Relaxed structures from a DFT study of interstitial H in amorphous In-Ga-Zn oxide (In:Ga:Zn = 1:1:4)

They can include metastable forms and reference structures, such as a clean host or a free molecule. Learned potentials proposed many of the starting structures, and made any amorphous part.

A periodic cell (Ga12HIn12O84Zn48, charge +1), relaxed in r2SCAN:
157
Lattice="12.4251 0 0 0 12.4251 0 0 0 12.4251" pbc="T T T"
Zn 5.77 1.608 0.349
Zn 3.959 4.456 0.309
Zn 5.895 9.428 0.293
O 4.079 0.593 0.415
Zn 10.692 3.361 0.529
O 9.746 10.173 0.492
O 2.207 3.501 0.563
O 2.265 10.82 0.58
Ga 1.129 12.334 0.842
O 5.597 3.559 0.906
Zn 7.514 4.057 0.903
Ga 10.542 8.561 0.934
O 4.283 8.487 1.022
O 11.09 5.242 1.089
Zn 7.462 7.162 1.149
O 2.951 6.003 1.184
O 11.734 12.073 1.155
In 0.868 5.354 1.272
O 12.329 8.629 1.313
O 8.986 0.375 1.493
Zn 8.448 10.832 1.738
O 9.291 7.522 1.783
O 6.836 9.872 1.88
Zn 3.353 9.986 2.098
O 1.517 0.953 2.242
O 10.841 2.497 2.19
Ga 2.158 2.666 2.199
Ga 10.65 0.687 2.256
O 6.195 1.268 2.349
Zn 4.376 0.55 2.401
Zn 9.898 5.834 2.542
In 4.095 7.055 2.606
O 8.293 4.618 2.672
O 6.278 6.85 2.711
Zn 5.52 3.097 2.858
O 3.713 2.372 3.087
O 1.076 3.882 3.086
Zn 7.748 0.548 3.187
O 0.556 6.527 3.179
O 2.707 8.609 3.285
O 3.74 11.466 3.333
Zn 9.445 3.266 3.412
In 0.591 8.71 3.418
Zn 6.671 8.714 3.362
H 12.096 6.302 3.528
O 0.646 10.782 3.597
O 8.888 11.335 3.581
Zn 1.885 12.165 3.919
O 11.122 0.592 4.034
Zn 7.097 5.5 4
O 11.004 9.02 4.047
Zn 12.421 2.439 4.134
O 8.256 1.964 4.42
O 3.464 6.24 4.397
O 10.204 6.222 4.368
O 5.831 4.07 4.475
Zn 1.701 5.261 4.505
In 11.258 11.026 4.665
O 10.823 3.314 4.819
O 5.321 8.97 4.757
O 8.109 8.643 4.856
Zn 4.855 10.981 4.891
O 1.509 1.349 4.975
Zn 3.23 2.314 5.019
Ga 9.882 7.912 4.975
Ga 8.229 10.546 5.074
Zn 9.936 1.559 5.327
Zn 6.632 2.42 5.439
In 3.299 8.384 5.37
O 6.681 11.511 5.404
O 4.904 1.6 5.719
Zn 11.01 5.021 5.677
O 2.725 4.069 5.849
O 1.217 8.594 5.793
In 4.608 5.136 5.927
O 6.985 6.003 5.972
O 3.251 10.547 6.048
O 0.39 5.746 6.054
O 9.674 10.704 6.206
In 6.44 7.995 6.376
O 12.414 11.594 6.423
O 4.487 7.161 6.67
Zn 0.006 7.529 6.818
O 10.409 7.835 6.768
Zn 1.371 10.287 6.767
In 0.904 0.996 7.038
O 10.303 1.228 7.109
O 0.269 2.913 7.131
O 7.359 2.969 7.213
Zn 7.962 4.86 7.223
O 9.884 4.906 7.333
Zn 6.888 11.521 7.296
Zn 4.377 2.074 7.451
In 1.441 4.58 7.521
O 7.222 9.508 7.56
Zn 10.814 11.854 7.566
Zn 9.213 9.163 7.727
O 2.861 0.72 7.779
Zn 3.755 11.323 7.775
Zn 11 3.297 7.919
O 4.577 4.167 7.874
Zn 8.668 1.797 7.996
Zn 3.978 7.319 8.53
O 3.937 9.325 8.521
O 7.983 0.09 8.648
O 5.482 11.549 8.617
In 10.438 6.435 8.699
Zn 6.163 3.447 8.792
O 2.502 6.055 8.786
O 1.112 10.363 8.794
O 12.225 4.908 8.865
O 12.206 7.683 8.867
O 10.27 10.497 8.897
O 12.332 0.506 9.008
O 8.889 7.752 9.184
O 5.107 1.909 9.305
O 5.759 7.516 9.292
O 9.815 2.625 9.362
O 7.388 4.751 9.443
Zn 11.857 9.474 9.431
In 5.902 9.611 9.463
Zn 3.608 4.605 9.637
Zn 3.222 1.34 9.656
Zn 6.247 0.439 9.814
Zn 2.625 9.608 9.797
Ga 8.962 11.481 9.798
O 2.447 3.077 9.934
Zn 1.172 6.856 10.018
Ga 0.94 11.857 10.086
Zn 11.195 1.547 10.182
O 2.863 11.83 10.231
O 7.852 10.188 10.43
Zn 8.82 3.882 10.453
O 10.234 5.285 10.53
Ga 11.984 4.652 10.65
In 6.503 6.224 10.693
Ga 8.65 8.555 10.838
O 9.967 0.071 11.038
O 2.122 8.291 11.108
O 4.454 5.631 11.188
O 12.298 10.53 11.157
O 4.949 10.31 11.321
O 11.897 2.975 11.413
O 6.901 0.806 11.511
Zn 1.442 2.549 11.48
O 0.968 0.651 11.597
O 0.73 5.713 11.573
O 10.237 7.96 11.599
O 7.09 8.067 11.818
Ga 3.72 11.539 11.863
Zn 3.462 7.245 12.084
Ga 10.914 11.319 12.134
Zn 8.61 1.157 12.197
Zn 9.805 6.127 12.204
O 8.869 3.074 12.259
O 7.833 5.658 12.291
Zn 1.02 9.297 12.359

A periodic cell (Ga12HIn12O84Zn48, charge +1), relaxed in HSE06:
157
Lattice="12.4251 0 0 0 12.4251 0 0 0 12.4251" pbc="T T T"
Zn 3.96 4.456 0.312
Zn 5.883 9.403 0.284
O 4.079 0.58 0.413
Zn 5.764 1.604 0.356
Zn 10.696 3.357 0.543
O 9.762 10.18 0.498
O 2.2 3.509 0.575
O 2.259 10.823 0.584
Ga 1.126 12.337 0.837
O 5.601 3.563 0.913
Zn 7.521 4.062 0.903
Ga 10.541 8.566 0.925
O 4.268 8.484 1.032
O 11.102 5.237 1.091
Zn 7.468 7.163 1.143
O 11.734 12.084 1.149
O 2.95 6.002 1.197
In 0.872 5.354 1.269
O 12.323 8.642 1.313
O 8.983 0.378 1.485
Zn 8.442 10.829 1.724
O 9.299 7.518 1.765
O 6.842 9.848 1.856
Zn 3.34 9.988 2.113
O 1.517 0.958 2.232
O 10.841 2.481 2.203
Ga 2.147 2.671 2.2
Ga 10.638 0.674 2.257
Zn 4.365 0.555 2.399
O 6.181 1.274 2.352
Zn 9.897 5.838 2.539
In 4.086 7.061 2.608
O 8.3 4.621 2.681
O 6.263 6.854 2.7
Zn 5.501 3.098 2.862
O 3.697 2.376 3.082
O 1.073 3.89 3.082
Zn 7.74 0.562 3.179
O 0.554 6.538 3.163
O 2.699 8.606 3.294
O 3.739 11.472 3.34
Zn 9.438 3.254 3.418
In 0.59 8.717 3.406
Zn 6.671 8.715 3.352
H 12.096 6.321 3.51
O 0.658 10.777 3.615
O 8.839 11.348 3.562
Zn 1.88 12.182 3.912
O 11.101 0.565 4.03
Zn 7.082 5.509 3.991
Zn 12.404 2.447 4.114
O 11.021 9.037 4.055
O 8.248 1.966 4.424
O 3.465 6.25 4.395
O 10.236 6.25 4.351
O 5.814 4.09 4.478
Zn 1.696 5.279 4.5
O 5.318 8.958 4.744
In 11.288 11.024 4.684
O 10.818 3.313 4.829
O 8.12 8.656 4.84
Zn 4.854 10.969 4.894
O 1.493 1.362 4.979
Zn 3.214 2.335 5.013
Ga 9.89 7.929 4.968
Ga 8.235 10.556 5.063
Zn 9.935 1.549 5.321
Zn 6.628 2.446 5.45
In 3.3 8.383 5.369
O 6.679 11.482 5.432
O 4.893 1.634 5.712
Zn 10.996 5.036 5.666
O 1.232 8.59 5.803
O 2.716 4.089 5.855
In 4.591 5.139 5.925
O 7.012 6.022 5.963
O 0.383 5.749 6.05
O 3.27 10.527 6.067
O 9.686 10.72 6.179
In 6.444 7.997 6.341
O 0.008 11.606 6.43
O 4.501 7.161 6.655
Zn 0 7.535 6.809
O 10.409 7.842 6.756
Zn 1.384 10.284 6.768
In 0.914 1.002 7.045
O 10.298 1.236 7.107
O 0.291 2.91 7.186
O 7.38 2.982 7.214
Zn 7.975 4.874 7.22
O 9.899 4.921 7.34
Zn 6.902 11.477 7.319
Zn 4.37 2.074 7.448
In 1.424 4.6 7.509
O 7.223 9.466 7.559
Zn 10.817 11.861 7.557
Zn 9.212 9.144 7.729
O 2.86 0.714 7.781
Zn 3.765 11.312 7.792
Zn 10.997 3.297 7.913
O 4.582 4.175 7.864
Zn 8.671 1.79 8.009
Zn 3.991 7.312 8.515
O 3.933 9.311 8.539
O 5.493 11.519 8.633
O 7.992 0.079 8.654
In 10.455 6.432 8.71
Zn 6.167 3.453 8.768
O 2.503 6.045 8.772
O 1.116 10.367 8.799
O 12.239 4.928 8.881
O 12.201 7.686 8.864
O 10.265 10.496 8.882
O 12.336 0.506 9.011
O 8.908 7.733 9.184
O 5.122 1.901 9.281
O 5.747 7.511 9.331
O 9.821 2.629 9.365
Zn 11.859 9.484 9.423
O 7.376 4.745 9.468
In 5.889 9.591 9.473
Zn 3.6 4.599 9.631
Zn 3.242 1.331 9.656
Zn 6.257 0.437 9.807
Zn 2.62 9.605 9.807
Ga 8.964 11.463 9.799
O 2.481 3.059 9.97
Zn 1.169 6.842 10.008
Ga 0.94 11.858 10.085
Zn 11.195 1.544 10.184
O 2.859 11.824 10.241
O 7.855 10.168 10.414
Zn 8.83 3.889 10.459
O 10.244 5.289 10.535
Ga 11.984 4.649 10.658
In 6.492 6.208 10.704
Ga 8.64 8.534 10.826
O 9.965 0.057 11.033
O 2.113 8.28 11.108
O 4.452 5.623 11.192
O 12.297 10.537 11.155
O 4.938 10.303 11.324
O 11.898 2.975 11.415
O 6.896 0.82 11.509
Zn 1.442 2.551 11.49
O 0.974 0.649 11.596
O 0.729 5.707 11.581
O 10.224 7.966 11.601
O 7.088 8.051 11.808
Ga 3.715 11.53 11.867
Zn 3.451 7.239 12.092
Ga 10.918 11.323 12.135
Zn 8.608 1.157 12.187
Zn 9.809 6.13 12.207
O 8.877 3.073 12.265
O 7.833 5.658 12.288
Zn 1.016 9.301 12.353

A periodic cell (Ga12In12O84Zn48), relaxed in r2SCAN:
156
Lattice="12.4251 0 0 0 12.4251 0 0 0 12.4251" pbc="T T T"
Zn 3.987 4.438 0.287
Zn 5.91 9.412 0.3
O 4.104 0.592 0.414
Zn 5.795 1.604 0.358
Zn 10.716 3.354 0.544
O 9.746 10.174 0.484
O 2.246 3.489 0.55
O 2.284 10.82 0.565
Ga 1.147 12.331 0.832
O 5.63 3.552 0.888
Zn 7.552 4.05 0.907
Ga 10.558 8.562 0.906
O 4.293 8.493 1.012
O 11.098 5.223 1.089
O 3.034 5.985 1.156
Zn 7.5 7.109 1.175
O 11.754 12.062 1.16
In 0.883 5.443 1.334
O 12.335 8.66 1.279
O 9.002 0.37 1.486
O 9.358 7.464 1.747
Zn 8.443 10.837 1.727
O 6.822 9.904 1.894
Zn 3.354 9.993 2.102
O 1.57 0.925 2.236
O 10.861 2.469 2.197
Ga 2.17 2.664 2.181
Ga 10.662 0.664 2.27
Zn 4.371 0.575 2.413
O 6.202 1.278 2.356
O 8.348 4.623 2.623
Zn 10.109 5.862 2.635
In 4.115 7.056 2.6
O 6.319 6.862 2.733
Zn 5.544 3.133 2.852
O 3.734 2.402 3.076
O 1.078 3.835 3.081
O 0.59 6.498 3.119
Zn 7.757 0.557 3.182
O 2.742 8.623 3.288
O 3.745 11.479 3.332
Zn 9.456 3.273 3.392
In 0.585 8.569 3.394
Zn 6.663 8.727 3.365
O 0.666 10.683 3.616
O 8.882 11.337 3.571
Zn 1.861 12.125 3.92
O 11.136 0.544 4.041
Zn 7.265 5.527 4.037
Zn 0.012 2.472 4.13
O 10.992 8.946 4.067
O 8.274 1.966 4.417
Zn 1.603 5.379 4.43
O 3.484 6.267 4.395
O 5.899 4.119 4.451
O 9.761 6.152 4.479
In 11.285 10.964 4.659
O 10.826 3.329 4.812
O 5.328 9.001 4.774
O 8.08 8.684 4.877
Zn 4.857 10.998 4.887
O 1.513 1.334 4.969
Zn 3.2 2.368 4.997
Ga 9.824 7.9 5.002
Ga 8.226 10.576 5.076
Zn 9.964 1.555 5.308
Zn 6.642 2.454 5.421
In 3.307 8.39 5.359
O 6.683 11.546 5.415
Zn 10.948 5.071 5.631
O 4.893 1.662 5.692
O 2.689 4.131 5.8
O 1.244 8.579 5.836
In 4.612 5.153 5.885
O 6.971 6.021 6.014
O 3.256 10.57 6.048
O 0.311 5.771 6.056
O 9.683 10.707 6.197
In 6.431 8.014 6.388
O 12.423 11.586 6.421
O 4.486 7.175 6.676
Zn 12.413 7.551 6.826
O 10.397 7.846 6.785
Zn 1.385 10.285 6.767
In 0.907 0.998 7.028
O 10.313 1.228 7.098
O 0.279 2.918 7.134
O 7.374 2.98 7.201
Zn 7.97 4.885 7.237
Zn 6.894 11.539 7.303
Zn 4.367 2.091 7.432
O 9.891 4.914 7.353
In 1.423 4.617 7.474
Zn 10.814 11.853 7.547
O 7.222 9.527 7.574
Zn 9.206 9.166 7.74
O 2.867 0.73 7.777
O 4.571 4.171 7.839
Zn 3.765 11.336 7.771
Zn 11.016 3.325 7.919
Zn 8.686 1.812 7.981
Zn 3.982 7.329 8.531
O 3.951 9.342 8.518
O 5.489 11.569 8.623
O 7.999 0.104 8.651
In 10.444 6.439 8.72
Zn 6.164 3.468 8.76
O 2.501 6.066 8.772
O 1.121 10.37 8.798
O 12.244 4.914 8.886
O 12.205 7.691 8.883
O 10.275 10.502 8.892
O 12.344 0.512 9.003
O 8.875 7.746 9.189
O 5.12 1.924 9.285
O 5.758 7.535 9.311
O 9.828 2.634 9.355
O 7.398 4.754 9.432
Zn 11.862 9.483 9.438
In 5.909 9.629 9.468
Zn 3.604 4.605 9.608
Zn 3.24 1.344 9.653
Zn 6.262 0.466 9.811
Zn 2.635 9.613 9.792
Ga 8.973 11.487 9.8
O 2.465 3.073 9.937
Zn 1.18 6.852 10.022
Ga 0.952 11.866 10.082
Zn 11.212 1.562 10.173
O 2.878 11.837 10.232
O 7.865 10.192 10.431
Zn 8.837 3.895 10.452
O 10.249 5.296 10.553
Ga 12.002 4.669 10.678
In 6.514 6.226 10.69
Ga 8.654 8.553 10.844
O 9.986 0.072 11.035
O 2.148 8.289 11.098
O 4.471 5.615 11.151
O 12.308 10.538 11.152
O 4.974 10.315 11.324
O 11.911 2.978 11.412
O 6.92 0.796 11.514
Zn 1.456 2.56 11.484
O 0.975 0.656 11.593
O 0.749 5.731 11.598
O 10.253 7.966 11.573
O 7.117 8.063 11.848
Ga 3.744 11.541 11.861
Zn 3.488 7.234 12.074
Ga 10.926 11.319 12.137
Zn 8.632 1.16 12.191
O 8.899 3.067 12.246
Zn 9.812 6.129 12.244
O 7.837 5.643 12.266
Zn 1.048 9.299 12.345

A periodic cell (Ga12HIn12O84Zn48, charge -1), relaxed in r2SCAN:
157
Lattice="12.4251 0 0 0 12.4251 0 0 0 12.4251" pbc="T T T"
Zn 4.213 4.299 0.026
O 4.678 6.198 0.339
Zn 5.844 1.461 0.425
Zn 6.052 9.495 0.398
O 4.109 0.523 0.456
Zn 10.721 3.357 0.542
O 2.433 3.545 0.462
O 9.766 10.203 0.552
O 2.232 10.844 0.621
Ga 1.149 12.391 0.824
O 5.733 3.374 0.919
Zn 7.596 3.955 0.942
Ga 10.559 8.573 0.886
O 11.127 5.206 1.102
O 4.344 8.741 1.192
O 11.758 12.12 1.161
In 0.799 5.53 1.319
Zn 7.571 6.958 1.308
O 12.335 8.64 1.289
H 2.43 6.272 1.49
O 9.018 0.42 1.556
O 9.472 7.396 1.762
Zn 8.519 10.895 1.825
O 6.851 10.081 2.01
Ga 2.246 2.754 2.106
O 1.544 1.038 2.203
O 10.911 2.524 2.22
Zn 3.289 10.025 2.23
Ga 10.696 0.727 2.293
In 4.173 6.943 2.336
O 6.193 1.174 2.446
Zn 4.342 0.577 2.469
O 8.244 4.562 2.654
Zn 10.606 6.114 2.805
O 6.365 6.897 2.835
Zn 5.609 3.093 2.873
O 1.101 3.914 2.973
O 3.746 2.435 3.076
O 0.177 6.495 3.204
O 2.595 8.549 3.242
Zn 7.8 0.609 3.259
Zn 6.581 8.772 3.336
Zn 9.483 3.386 3.399
In 0.492 8.604 3.443
O 3.639 11.529 3.414
O 0.567 10.726 3.647
O 8.961 11.374 3.689
Zn 1.751 12.187 3.9
O 11.154 0.605 4.066
Zn 0.025 2.532 4.055
Zn 7.323 5.517 4.097
O 10.907 8.973 4.132
O 3.483 6.241 4.219
Zn 1.521 5.406 4.389
O 8.289 2.019 4.477
O 5.896 4.1 4.476
O 9.676 6.171 4.498
In 11.17 11.011 4.686
O 10.855 3.391 4.794
O 5.251 9.023 4.755
O 8.021 8.705 4.909
Zn 4.789 11.032 4.935
O 1.478 1.383 4.957
Zn 3.191 2.375 4.993
Ga 9.753 7.908 5.073
Ga 8.182 10.584 5.121
Zn 10 1.641 5.338
In 3.257 8.325 5.261
Zn 6.64 2.482 5.486
O 6.628 11.489 5.511
O 4.88 1.591 5.618
O 2.585 4.165 5.719
Zn 10.851 5.101 5.691
In 4.552 5.116 5.812
O 1.193 8.547 5.819
O 3.197 10.499 6.046
O 0.247 5.781 6.053
O 6.959 6.013 6.053
In 6.369 7.995 6.285
O 9.583 10.665 6.314
O 12.346 11.591 6.431
O 4.425 7.121 6.674
Zn 1.322 10.28 6.714
O 10.357 7.83 6.842
Zn 12.384 7.546 6.873
In 0.887 0.984 7.022
O 10.21 1.215 7.129
O 0.183 2.874 7.098
O 7.248 2.949 7.319
Zn 4.492 1.999 7.393
In 1.326 4.572 7.43
Zn 7.841 4.863 7.388
O 9.801 4.889 7.374
Zn 6.862 11.422 7.399
Zn 10.764 11.856 7.617
O 2.848 0.635 7.719
O 4.536 4.054 7.689
O 7.07 9.367 7.695
Zn 3.761 11.268 7.738
Zn 9.133 9.147 7.804
Zn 10.932 3.291 7.928
Zn 8.585 1.792 8.031
Zn 3.898 7.281 8.533
O 3.927 9.278 8.488
O 7.957 0.041 8.704
In 10.389 6.414 8.741
O 5.434 11.498 8.693
O 12.152 4.863 8.844
O 2.438 5.993 8.768
O 1.038 10.366 8.764
O 12.192 7.658 8.924
O 12.282 0.489 9.009
Zn 5.989 3.575 9.035
O 10.223 10.478 8.958
O 8.816 7.721 9.213
O 5.064 1.83 9.26
O 9.766 2.618 9.393
Zn 3.45 4.398 9.401
O 7.404 4.873 9.441
Zn 11.811 9.448 9.476
Zn 3.189 1.261 9.58
In 5.81 9.555 9.554
O 2.244 2.927 9.745
Zn 2.563 9.638 9.711
Zn 6.229 0.439 9.847
Ga 8.91 11.435 9.883
Zn 1.22 6.872 10.076
O 5.135 7.538 10.094
Ga 0.909 11.856 10.087
Zn 11.181 1.571 10.188
O 2.837 11.748 10.259
Zn 8.798 3.944 10.456
O 7.795 10.118 10.475
O 4.918 4.471 10.63
Ga 11.985 4.655 10.646
O 10.243 5.308 10.596
Ga 8.591 8.468 10.89
In 6.309 6.041 11.006
O 9.964 0.045 11.065
O 2.196 8.35 11.105
O 12.305 10.532 11.175
O 11.922 2.976 11.417
O 4.92 10.219 11.413
Zn 1.484 2.601 11.471
O 6.938 0.615 11.563
O 0.991 0.68 11.574
O 0.738 5.709 11.558
O 10.25 7.986 11.564
Zn 3.969 7.818 11.843
Ga 3.699 11.483 11.91
O 7.165 8.032 12.028
Zn 8.629 1.136 12.211
O 8.93 3.024 12.224
Ga 10.939 11.325 12.162
O 7.888 5.574 12.325
Zn 9.828 6.127 12.313
Zn 1.079 9.298 12.384

A periodic cell (Ga12HIn12O84Zn48, charge -1), relaxed in HSE06:
157
Lattice="12.4251 0 0 0 12.4251 0 0 0 12.4251" pbc="T T T"
Zn 4.229 4.293 0.031
Zn 5.84 1.448 0.435
O 4.664 6.193 0.359
Zn 6.042 9.476 0.395
O 4.111 0.503 0.455
O 2.445 3.535 0.461
Zn 10.73 3.357 0.557
O 9.78 10.21 0.555
O 2.225 10.846 0.621
Ga 1.147 12.394 0.817
O 5.742 3.365 0.925
Zn 7.601 3.96 0.942
Ga 10.559 8.58 0.875
O 11.138 5.208 1.102
O 4.331 8.734 1.198
O 11.757 12.134 1.153
In 0.799 5.543 1.314
Zn 7.573 6.962 1.295
O 12.329 8.649 1.287
H 2.423 6.272 1.48
O 9.014 0.421 1.555
O 9.478 7.398 1.744
Zn 8.519 10.892 1.82
O 6.863 10.054 1.994
Ga 2.242 2.759 2.1
O 1.546 1.042 2.19
O 10.911 2.512 2.235
Zn 3.278 10.023 2.237
Ga 10.686 0.717 2.293
In 4.18 6.946 2.337
Zn 4.328 0.577 2.467
O 6.18 1.167 2.453
O 8.233 4.552 2.666
Zn 10.626 6.145 2.798
O 6.363 6.906 2.822
Zn 5.596 3.083 2.877
O 1.101 3.924 2.958
O 3.732 2.435 3.072
O 0.19 6.515 3.192
Zn 7.793 0.613 3.261
O 2.586 8.553 3.255
Zn 6.587 8.773 3.343
Zn 9.469 3.374 3.413
In 0.491 8.616 3.434
O 3.635 11.528 3.42
O 0.565 10.725 3.659
O 8.93 11.378 3.681
Zn 1.742 12.2 3.892
Zn 0.009 2.546 4.025
O 11.131 0.579 4.062
Zn 7.291 5.521 4.085
O 10.916 8.984 4.138
O 3.491 6.25 4.206
Zn 1.528 5.418 4.378
O 8.28 2.017 4.484
O 5.871 4.112 4.48
O 9.703 6.191 4.49
In 11.182 11.007 4.699
O 10.851 3.388 4.804
O 5.25 9.008 4.757
O 8.027 8.712 4.915
Zn 4.787 11.016 4.937
O 1.461 1.396 4.955
Zn 3.177 2.387 4.985
Ga 9.758 7.919 5.072
Ga 8.185 10.588 5.121
Zn 9.997 1.633 5.332
In 3.257 8.325 5.258
Zn 6.634 2.504 5.501
O 6.626 11.463 5.533
O 4.869 1.62 5.623
O 2.584 4.183 5.724
Zn 10.843 5.109 5.688
In 4.537 5.12 5.811
O 1.207 8.544 5.828
O 0.246 5.781 6.049
O 6.971 6.027 6.05
O 3.214 10.484 6.066
In 6.368 7.992 6.278
O 9.596 10.675 6.296
O 12.361 11.601 6.431
O 4.427 7.119 6.661
Zn 1.332 10.279 6.713
O 10.36 7.838 6.835
Zn 12.381 7.546 6.863
In 0.892 0.991 7.02
O 10.209 1.224 7.127
O 0.208 2.875 7.141
O 7.26 2.961 7.327
Zn 4.482 2.013 7.396
In 1.315 4.589 7.421
Zn 7.849 4.876 7.397
O 9.812 4.906 7.383
Zn 6.867 11.389 7.419
Zn 10.772 11.865 7.61
O 2.841 0.633 7.719
O 4.538 4.066 7.685
O 7.064 9.338 7.701
Zn 9.134 9.136 7.805
Zn 3.761 11.266 7.756
Zn 10.936 3.298 7.927
Zn 8.59 1.79 8.041
Zn 3.905 7.273 8.524
O 3.924 9.266 8.508
O 7.961 0.035 8.707
In 10.404 6.415 8.748
O 5.438 11.478 8.708
O 2.438 5.983 8.759
O 1.042 10.367 8.768
O 12.161 4.878 8.853
O 12.188 7.66 8.921
O 10.219 10.48 8.947
O 12.285 0.486 9.01
Zn 5.987 3.584 9.027
O 8.834 7.709 9.212
O 5.071 1.827 9.253
O 9.777 2.623 9.393
Zn 3.451 4.39 9.403
O 7.404 4.874 9.451
Zn 11.812 9.457 9.467
Zn 3.198 1.256 9.577
In 5.798 9.542 9.561
Zn 2.56 9.634 9.723
Zn 6.235 0.439 9.841
O 2.261 2.918 9.76
Ga 8.91 11.426 9.881
Zn 1.214 6.856 10.068
O 5.14 7.527 10.096
Ga 0.908 11.854 10.084
Zn 11.185 1.568 10.189
O 2.833 11.742 10.266
Zn 8.812 3.95 10.461
O 7.796 10.106 10.459
O 4.92 4.485 10.63
Ga 11.983 4.651 10.65
O 10.252 5.315 10.598
Ga 8.586 8.459 10.878
In 6.31 6.035 10.999
O 9.962 0.034 11.062
O 2.187 8.337 11.105
O 12.303 10.537 11.173
O 11.924 2.976 11.42
O 4.91 10.209 11.414
Zn 1.485 2.601 11.474
O 6.939 0.632 11.559
O 0.995 0.676 11.57
O 0.734 5.7 11.56
O 10.238 7.992 11.564
Zn 3.957 7.796 11.846
Ga 3.692 11.471 11.911
O 7.161 8.022 12.009
Zn 8.632 1.137 12.205
O 8.942 3.025 12.232
Ga 10.943 11.33 12.161
O 7.882 5.574 12.318
Zn 9.83 6.129 12.315
Zn 1.075 9.3 12.38

A periodic cell (Ga12In12O84Zn48), relaxed in r2SCAN:
156
Lattice="12.4251 0 0 0 12.4251 0 0 0 12.4251" pbc="T T T"
Zn 4.013 4.413 0.216
Zn 6.04 9.505 0.334
O 4.05 0.667 0.379
Zn 5.79 1.613 0.371
Zn 10.712 3.405 0.497
O 9.787 10.166 0.481
O 2.283 10.827 0.597
O 2.119 3.625 0.681
O 3.211 6.147 0.812
Zn 7.559 4.023 0.892
Ga 10.577 8.539 0.869
Ga 1.158 12.345 0.856
O 5.649 3.545 0.959
O 11.143 5.276 1.03
In 0.963 5.585 1.111
O 4.392 8.633 1.064
Zn 7.536 7.079 1.185
O 12.359 8.611 1.241
O 11.763 12.094 1.177
O 9.034 0.361 1.504
O 9.374 7.486 1.749
Zn 8.546 10.828 1.773
O 6.894 9.967 1.955
O 10.755 2.525 2.139
Zn 3.404 10.028 2.134
Ga 10.705 0.735 2.291
O 1.628 0.919 2.253
Ga 2.051 2.712 2.306
Zn 4.271 0.636 2.386
O 6.156 1.232 2.362
In 4.083 7.056 2.508
O 8.353 4.63 2.605
Zn 10.097 5.84 2.571
O 6.308 6.85 2.706
Zn 5.535 3.102 2.876
O 0.827 6.493 2.958
Zn 7.756 0.56 3.124
O 3.694 2.453 3.085
O 2.764 8.625 3.277
Zn 6.641 8.707 3.328
O 3.757 11.508 3.344
Zn 9.442 3.272 3.407
O 1.017 3.742 3.365
In 0.616 8.557 3.358
O 0.661 10.665 3.599
O 8.95 11.345 3.62
Zn 1.858 12.096 3.935
Zn 7.23 5.493 4
O 11.158 0.55 4.057
O 11.032 8.92 4.078
O 8.244 1.932 4.402
Zn 1.645 5.358 4.38
O 9.794 6.165 4.418
O 3.558 6.273 4.366
O 5.91 4.067 4.478
In 11.263 10.959 4.623
Zn 0.109 2.571 4.651
O 5.318 8.985 4.752
O 10.733 3.308 4.876
O 8.077 8.671 4.864
Zn 4.852 11.012 4.885
Zn 3.24 2.333 5.019
Ga 9.825 7.893 4.985
O 1.611 1.225 5.067
Ga 8.219 10.565 5.07
Zn 9.923 1.498 5.288
Zn 6.64 2.402 5.442
In 3.328 8.342 5.35
O 6.672 11.461 5.494
Zn 10.904 5.085 5.601
O 4.91 1.555 5.68
O 2.712 4.122 5.789
O 1.261 8.527 5.819
In 4.637 5.126 5.89
O 0.297 5.758 5.977
O 6.97 5.998 5.975
O 3.245 10.526 6.032
O 9.633 10.621 6.245
In 6.439 7.997 6.294
O 12.376 11.542 6.413
Zn 1.36 10.254 6.716
O 4.523 7.139 6.761
Zn 12.4 7.522 6.798
O 10.371 7.811 6.782
O 0.242 2.839 6.856
In 0.941 0.906 7.088
O 10.258 1.175 7.09
O 7.319 2.935 7.244
Zn 7.924 4.829 7.223
O 9.848 4.889 7.304
Zn 4.449 2.008 7.433
In 1.385 4.569 7.386
Zn 6.885 11.412 7.38
Zn 10.761 11.797 7.529
O 7.101 9.37 7.709
Zn 3.8 11.305 7.721
O 2.9 0.672 7.809
Zn 10.975 3.246 7.777
O 4.59 4.08 7.78
Zn 9.157 9.131 7.759
Zn 8.632 1.758 7.987
O 3.958 9.307 8.489
Zn 3.895 7.308 8.576
O 7.982 0.044 8.677
O 12.2 4.745 8.746
O 2.466 5.978 8.743
In 10.391 6.413 8.657
O 5.466 11.525 8.677
O 1.062 10.384 8.754
Zn 6.121 3.489 8.878
O 12.183 7.64 8.855
O 10.248 10.46 8.916
O 12.347 0.535 9.009
O 8.8 7.693 9.185
O 5.113 1.882 9.303
O 9.816 2.625 9.3
O 7.414 4.83 9.36
Zn 11.853 9.449 9.43
Zn 3.544 4.441 9.509
In 5.812 9.593 9.583
Zn 3.236 1.297 9.675
Zn 2.598 9.683 9.713
Ga 8.96 11.451 9.841
Zn 6.253 0.431 9.853
O 2.347 2.969 9.927
Zn 1.222 6.894 9.981
Ga 0.924 11.873 10.105
Zn 11.178 1.571 10.161
O 5.045 7.581 10.209
O 2.842 11.764 10.259
Zn 8.835 3.899 10.385
O 7.837 10.152 10.45
Ga 12.012 4.61 10.545
O 10.271 5.282 10.479
In 6.456 6.109 10.77
Ga 8.642 8.513 10.842
O 4.784 4.843 10.925
O 9.982 0.069 11.04
O 2.139 8.362 11.041
O 12.302 10.551 11.149
O 11.9 2.975 11.388
O 0.738 5.713 11.441
O 5.032 10.415 11.41
O 6.926 0.78 11.547
O 10.268 7.959 11.532
O 0.99 0.667 11.617
Zn 1.449 2.584 11.572
Zn 3.772 7.614 11.891
O 7.147 8.049 11.892
Ga 3.719 11.564 11.898
Zn 8.636 1.168 12.22
O 8.892 3.075 12.18
Zn 9.85 6.113 12.171
Ga 10.941 11.346 12.155
O 7.884 5.625 12.263
Zn 1.064 9.329 12.334
